Relaxed crystal structures

LiSc4Fe3Ir8 (Pm-3m), relaxed in r2SCAN:
{"group": "Pm-3m", "cell": {"a": 6.207}, "sites": [["Li", "1a", 0, 0, 0], ["Fe", "3c", 0, 0.5, 0.5], ["Sc", "1b", 0.5, 0.5, 0.5], ["Sc", "3d", 0.5, 0, 0], ["Ir", "8g", 0.2526, 0.2526, 0.2526]]}

Li2Fe3Ir8Al3 (Pm-3m), relaxed in r2SCAN:
{"group": "Pm-3m", "cell": {"a": 5.939}, "sites": [["Li", "1a", 0, 0, 0], ["Fe", "3c", 0, 0.5, 0.5], ["Li", "1b", 0.5, 0.5, 0.5], ["Al", "3d", 0.5, 0, 0], ["Ir", "8g", 0.2511, 0.2511, 0.2511]]}

LiFeIr3Al (P3m1), relaxed in r2SCAN:
{"group": "P3m1", "cell": {"a": 4.177, "c": 5.133}, "sites": [["Fe", "1a", 0, 0, 0], ["Li", "1c", "2/3", "1/3", 0.3297], ["Al", "1b", "1/3", "2/3", 0.6471], ["Ir", "1a", 0, 0, 0.4924], ["Ir", "1c", "2/3", "1/3", 0.8321], ["Ir", "1b", "1/3", "2/3", 0.1537]]}

MgFeIr3Be (P3m1), relaxed in r2SCAN:
{"group": "P3m1", "cell": {"a": 4.18, "c": 5.137}, "sites": [["Fe", "1a", 0, 0, 0], ["Mg", "1c", "2/3", "1/3", 0.3351], ["Be", "1b", "1/3", "2/3", 0.6523], ["Ir", "1a", 0, 0, 0.5133], ["Ir", "1c", "2/3", "1/3", 0.8297], ["Ir", "1b", "1/3", "2/3", 0.1496]]}

LiFeIr3Al (Amm2), relaxed in r2SCAN:
{"group": "Amm2", "cell": {"a": 2.95, "b": 4.196, "c": 12.54}, "sites": [["Fe", "2a", 0, 0, 0], ["Li", "2a", 0, 0, 0.3364], ["Al", "2a", 0, 0, 0.6717], ["Ir", "2b", 0.5, 0, 0.5037], ["Ir", "2b", 0.5, 0, 0.8376], ["Ir", "2b", 0.5, 0, 0.1682]]}

LiFeIr3Al (P-6), relaxed in r2SCAN:
{"group": "P-6", "cell": {"a": 4.783, "c": 4.063}, "sites": [["Fe", "1a", 0, 0, 0], ["Li", "1c", "1/3", "2/3", 0], ["Al", "1e", "2/3", "1/3", 0], ["Ir", "3k", 0.3306, 0.3311, 0.5]]}
